Relaxed structures: In2Se3-tet on HfNCl

In the stack, the two sheets are strained by up to about 3% to share a cell.

The stack (Cl8Hf8In6N8Se9), relaxed in r2SCAN+rVV10:
39
Lattice="7.0569 0 0 -3.5285 6.1115 0 0 0 30.4114" pbc="T T F"
Cl 1.764 1.019 6.976
Cl 5.293 1.019 6.976
Cl 0 4.074 6.976
Cl 3.528 4.074 6.976
Hf 0 0 8.785
Hf 3.529 0 8.784
Hf -1.765 3.056 8.784
Hf 1.765 3.056 8.784
N 0 2.037 9.249
N 3.528 2.037 9.249
N -1.764 5.093 9.249
N 1.764 5.093 9.249
N 0 0 10.961
N 3.529 0.001 10.961
N 1.765 3.056 10.961
N 5.291 3.055 10.96
Hf 0 2.038 11.421
Hf 3.528 2.037 11.423
Hf -1.764 5.093 11.421
Hf 1.764 5.093 11.421
Cl 1.769 1.022 13.243
Cl 5.293 1.017 13.245
Cl -0.006 4.071 13.218
Cl 3.527 4.076 13.245
Se 0.308 0.17 16.678
Se 3.838 2.206 16.677
Se 0.313 4.246 16.697
In 5.016 0.171 17.904
In 1.488 2.206 17.903
In -2.045 4.244 17.902
Se 5.015 0.171 20.421
Se 1.487 2.206 20.421
Se -2.042 4.244 20.42
In 2.661 0.17 22.099
In -0.866 2.208 22.098
In 2.663 4.244 22.098
Se 0.309 0.17 23.395
Se 3.839 2.207 23.395
Se 0.31 4.245 23.394
